Relaxed crystal structures

ZnS (F-43m), relaxed in PBE:
{"group": "F-43m", "cell": {"a": 5.444}, "sites": [["Zn", "4a", 0, 0, 0], ["S", "4c", 0.25, 0.25, 0.25]]}

K2Zn3S4 (Ibam), relaxed in PBE:
{"group": "Ibam", "cell": {"a": 5.772, "b": 11.023, "c": 13.379}, "sites": [["K", "8j", 0.2377, 0.1233, 0], ["Zn", "4b", 0.5, 0, 0.25], ["Zn", "8g", 0, 0.2233, 0.25], ["S", "16k", 0.2221, 0.3674, 0.1479]]}

Zn2SiS4 (I-4), relaxed in PBE:
{"group": "I-4", "cell": {"a": 5.199, "c": 10.674}, "sites": [["Si", "2a", 0, 0, 0], ["Zn", "2b", 0, 0, 0.5], ["Zn", "2c", 0, 0.5, 0.25], ["S", "8g", 0.2436, 0.2197, 0.1237]]}

ZnBeS2 (I-42d), relaxed in PBE:
{"group": "I-42d", "cell": {"a": 8.881, "c": 7.313}, "sites": [["Zn", "8d", 0.4216, 0.25, 0.125], ["Be", "8d", 0.0737, 0.25, 0.125], ["S", "16e", 0.2333, 0.437, 0.1383]]}

Zn3In2S6 (P3m1), relaxed in PBE:
{"group": "P3m1", "cell": {"a": 3.905, "c": 18.384}, "sites": [["S", "1a", 0, 0, 0], ["Zn", "1b", "1/3", "2/3", 0.0372], ["S", "1b", "1/3", "2/3", 0.1716], ["Zn", "1a", 0, 0, 0.2058], ["S", "1a", 0, 0, 0.3405], ["In", "1b", "1/3", "2/3", 0.4127], ["S", "1c", "2/3", "1/3", 0.4928], ["Zn", "1c", "2/3", "1/3", 0.6166], ["S", "1b", "1/3", "2/3", 0.6629], ["In", "1b", "1/3", "2/3", 0.8014], ["S", "1c", "2/3", "1/3", 0.859]]}
